Relaxed structures: Fm-3m Pt(100) on Pm-3m YAg(100)

8 cells of Pt(100) on 5 of YAg(100), with [010] along [012]; the film is strained by +2.6% and +2.6% in the plane and −4.3% along its normal. The learned potential PET-MAD placed the film on the substrate, for up to three pairs of terminations. DFT then relaxed up to 6 Å on each side of the interface, with the rest of the substrate held and the rest of the film rigid, and the same atoms of each slab alone.

The interface (Ag20Pt48Y20), relaxed in r2SCAN+rVV10:
88
Lattice="3.61 7.22 0 -7.22 3.61 0 0 0 38.4" pbc="T T F"
Ag -1.803 1.807 7.142
Ag -5.413 5.417 7.142
Ag -1.803 5.417 7.142
Ag 1.807 5.417 7.142
Ag -1.803 9.027 7.142
Y -3.61 3.607 8.852
Y 0 3.607 8.852
Y -3.61 7.218 8.852
Y 0 7.218 8.852
Y -3.61 10.827 8.852
Ag -1.802 1.808 10.676
Ag -5.412 5.418 10.676
Ag -1.802 5.418 10.676
Ag 1.808 5.418 10.676
Ag -1.802 9.028 10.676
Y 0 0 12.46
Y -3.61 3.61 12.46
Y 0 3.61 12.46
Y -3.61 7.22 12.46
Y 0 7.22 12.46
Ag -1.805 1.805 14.265
Ag -5.415 5.415 14.265
Ag -1.805 5.415 14.265
Ag 1.805 5.415 14.265
Ag -1.805 9.025 14.265
Y -0.043 0.059 16.145
Y -3.67 3.568 16.146
Y 0.058 3.653 16.147
Y -3.568 7.162 16.149
Y -0.002 7.22 16.146
Ag -1.752 1.998 17.853
Ag -1.867 5.218 17.862
Ag -5.415 5.412 17.88
Ag 1.997 5.362 17.855
Ag -2.002 9.087 17.859
Y -0.009 7.22 19.592
Y -0.279 0.209 19.91
Y -3.815 3.339 19.914
Y 0.209 3.882 19.907
Y -3.345 7.016 19.912
Pt -2.472 1.58 21.617
Pt -1.16 5.628 21.606
Pt 1.577 6.068 21.61
Pt -1.595 8.366 21.615
Pt -0.008 2.376 22.002
Pt -5.998 3.612 22.006
Pt -3.626 4.842 22.01
Pt -4.853 7.213 22.006
Pt -1.815 3.607 23.644
Pt -3.621 9.023 23.643
Pt -0.008 7.216 23.679
Pt -0.977 0.726 23.822
Pt -4.347 2.639 23.822
Pt 0.717 4.577 23.82
Pt -2.649 6.492 23.82
Pt -5.429 5.414 23.936
Pt -2.685 1.782 25.693
Pt -0.054 2.697 25.676
Pt -6.318 3.564 25.676
Pt -3.577 4.521 25.674
Pt -0.945 5.434 25.692
Pt 1.775 6.282 25.693
Pt -4.531 7.261 25.674
Pt -1.794 8.152 25.693
Pt -0.912 0.9 27.531
Pt -4.522 2.705 27.531
Pt -1.815 3.608 27.531
Pt 0.892 4.51 27.531
Pt -5.425 5.413 27.531
Pt -2.718 6.315 27.531
Pt -0.01 7.218 27.531
Pt -3.62 9.023 27.531
Pt -2.716 1.803 29.409
Pt -0.008 2.705 29.409
Pt -6.326 3.608 29.409
Pt -3.618 4.51 29.409
Pt -0.91 5.413 29.409
Pt 1.797 6.315 29.409
Pt -4.521 7.218 29.409
Pt -1.813 8.12 29.409
Pt -0.911 0.902 31.239
Pt -4.521 2.707 31.239
Pt -1.813 3.61 31.239
Pt 0.894 4.512 31.239
Pt -5.423 5.415 31.239
Pt -2.716 6.317 31.239
Pt -0.008 7.22 31.239
Pt -3.618 9.025 31.239

The strained slab of Fm-3m Pt(100) alone (Pt48), relaxed in r2SCAN+rVV10:
48
Lattice="3.61 7.22 0 -7.22 3.61 0 0 0 22.4" pbc="T T F"
Pt -2.72 1.803 6.617
Pt -0.012 2.705 6.617
Pt -6.329 3.608 6.617
Pt -3.622 4.511 6.617
Pt -0.914 5.413 6.617
Pt 1.792 6.315 6.617
Pt -4.525 7.218 6.617
Pt -1.817 8.121 6.617
Pt -0.915 0.9 8.427
Pt -4.524 2.706 8.427
Pt -1.817 3.608 8.426
Pt 0.89 4.51 8.427
Pt -5.427 5.413 8.427
Pt -2.72 6.316 8.427
Pt -0.012 7.218 8.427
Pt -3.622 9.023 8.427
Pt -2.72 1.803 10.275
Pt -0.012 2.705 10.275
Pt -6.33 3.608 10.275
Pt -3.622 4.51 10.275
Pt -0.915 5.413 10.275
Pt 1.792 6.315 10.275
Pt -4.525 7.218 10.275
Pt -1.817 8.12 10.275
Pt -0.915 0.9 12.138
Pt -4.525 2.705 12.138
Pt -1.817 3.608 12.138
Pt 0.89 4.51 12.138
Pt -5.427 5.413 12.138
Pt -2.72 6.315 12.138
Pt -0.012 7.218 12.138
Pt -3.622 9.023 12.138
Pt -2.718 1.803 14.016
Pt -0.01 2.705 14.016
Pt -6.328 3.608 14.016
Pt -3.62 4.51 14.016
Pt -0.913 5.413 14.016
Pt 1.795 6.315 14.016
Pt -4.523 7.218 14.016
Pt -1.815 8.12 14.016
Pt -0.913 0.902 15.846
Pt -4.523 2.707 15.846
Pt -1.815 3.61 15.846
Pt 0.892 4.512 15.846
Pt -5.425 5.415 15.846
Pt -2.718 6.317 15.846
Pt -0.01 7.22 15.846
Pt -3.62 9.025 15.846

The interface (Ag20Pt48Y20), relaxed in r2SCAN+rVV10:
88
Lattice="3.61 7.22 0 -7.22 3.61 0 0 0 38.4" pbc="T T F"
Y -7.216 3.613 7.379
Y -3.606 3.613 7.379
Y 0.004 3.613 7.379
Y -3.606 7.223 7.379
Y 0.004 7.223 7.379
Ag -1.803 1.808 9.032
Ag -5.413 5.418 9.032
Ag -1.803 5.418 9.032
Ag 1.807 5.418 9.032
Ag -1.803 9.028 9.032
Y 0 0 10.903
Y -3.61 3.61 10.903
Y 0 3.61 10.903
Y -3.61 7.22 10.903
Y 0 7.22 10.903
Ag -1.805 1.805 12.7
Ag -5.415 5.415 12.7
Ag -1.805 5.415 12.7
Ag 1.805 5.415 12.7
Ag -1.805 9.025 12.7
Y 0 0 14.505
Y -3.61 3.61 14.505
Y 0 3.61 14.505
Y -3.61 7.22 14.505
Y 0 7.22 14.505
Ag -5.407 5.251 16.252
Ag -1.776 1.98 16.47
Y -2.151 5.268 17.098
Ag 0.879 6.218 17.078
Ag -4.372 7.64 17.311
Y -1.231 8.81 17.27
Ag -3.614 10.526 17.324
Y -5.565 4.944 19.395
Y -1.646 0.825 19.501
Y 0.455 4.364 19.487
Ag -2.508 3.611 19.556
Ag -0.623 6.97 19.618
Ag -3.163 6.342 19.679
Ag -3.897 8.973 19.658
Ag -1.263 9.543 20.012
Pt -0.448 2.524 21.373
Pt 1.346 6.115 21.542
Pt -5.049 7.045 21.541
Pt -6.82 3.532 21.608
Pt -1.344 5.168 21.618
Pt -4.094 4.4 21.703
Pt -3.054 1.557 21.765
Pt -2.313 7.863 21.824
Pt 0.436 4.285 23.546
Pt -5.914 5.261 23.549
Pt -1.321 0.706 23.592
Pt -4.985 2.538 23.557
Pt -2.207 3.396 23.564
Pt -3.198 6.099 23.613
Pt -0.434 6.962 23.57
Pt -4.124 8.841 23.561
Pt -3.17 1.597 25.423
Pt -6.77 3.405 25.445
Pt -4.074 4.297 25.437
Pt -1.362 5.206 25.447
Pt -4.979 7.018 25.449
Pt -2.262 7.924 25.417
Pt -0.455 2.501 25.464
Pt 1.344 6.112 25.451
Pt -1.362 0.696 27.282
Pt -4.972 2.501 27.282
Pt -2.264 3.404 27.282
Pt 0.443 4.306 27.282
Pt -5.874 5.209 27.282
Pt -3.167 6.111 27.282
Pt -0.459 7.014 27.282
Pt -4.069 8.819 27.282
Pt -3.165 1.599 29.16
Pt -0.457 2.501 29.16
Pt -6.775 3.404 29.16
Pt -4.067 4.306 29.16
Pt -1.36 5.209 29.16
Pt 1.348 6.111 29.16
Pt -4.97 7.014 29.16
Pt -2.262 7.916 29.16
Pt -1.36 0.698 30.99
Pt -4.97 2.503 30.99
Pt -2.263 3.406 30.99
Pt 0.445 4.308 30.99
Pt -5.873 5.211 30.99
Pt -3.165 6.113 30.99
Pt -0.457 7.016 30.99
Pt -4.067 8.821 30.99
